Relaxed point defects in Si3As4 (I-42m)

Each is one defect in a periodic cell, named by the atoms that it adds and removes. Nearby atoms may have rearranged, and its site needn't be the most stable one. Unless it was free, the lattice is the bulk crystal's, which may come from another functional.

One Si vacancy (As36Si26), relaxed in r2SCAN:
62
Lattice="0 0 10.6889 8.0202 8.0202 -5.3445 -8.0202 8.0202 5.3445" pbc="T T T"
As 6.699 6.699 -4.255
Si 5.382 7.979 -2.745
As 4.153 6.583 -1.227
Si 2.766 2.766 -0.067
Si 2.695 8.02 0
As 1.321 1.321 1.09
As -1.243 4.144 1.237
As 4.19 4.19 1.221
As 1.222 6.571 1.196
As -1.222 9.469 1.196
As 4.153 9.457 1.227
As 1.243 11.896 1.237
As 7.111 7.111 1.366
Si 0.041 2.638 2.599
Si -0.041 13.402 2.599
Si 2.656 5.336 2.656
Si -2.685 5.364 2.688
Si 0 8.02 2.672
Si 5.382 8.061 2.745
Si -2.656 10.705 2.656
Si 2.685 10.677 2.688
As -0.909 0.909 3.979
As -3.831 3.831 4.123
As 1.437 3.867 4.118
As -1.449 6.798 4.148
As 3.876 6.778 4.107
As 1.449 9.242 4.148
As -3.876 9.263 4.107
As -1.437 12.173 4.118
Si 0 5.325 5.344
Si 5.254 5.254 5.278
Si 0 10.716 5.344
Si -5.254 5.254 5.411
As 1.449 6.798 6.541
As -1.449 9.242 6.541
As 3.831 3.831 6.566
As -1.437 3.867 6.571
As -3.876 6.778 6.582
As 3.876 9.263 6.582
As 1.437 12.173 6.571
As 0.909 0.909 6.71
Si -5.382 8.061 7.943
Si -2.656 5.336 8.033
Si 2.685 5.364 8.001
Si 0 8.02 8.017
Si -2.685 10.677 8.001
Si 2.656 10.705 8.033
Si -0.041 2.638 8.09
Si 0.041 13.402 8.09
As -7.111 7.111 9.323
As 1.243 4.144 9.452
As -4.19 4.19 9.468
As -1.222 6.571 9.493
As -4.153 9.457 9.462
As 1.222 9.469 9.493
As -1.243 11.896 9.452
As -1.321 1.321 9.599
Si -2.695 8.02 10.689
Si -2.766 2.766 10.756
As -4.153 6.583 11.916
Si -5.382 7.979 13.434
As -6.699 6.699 14.944
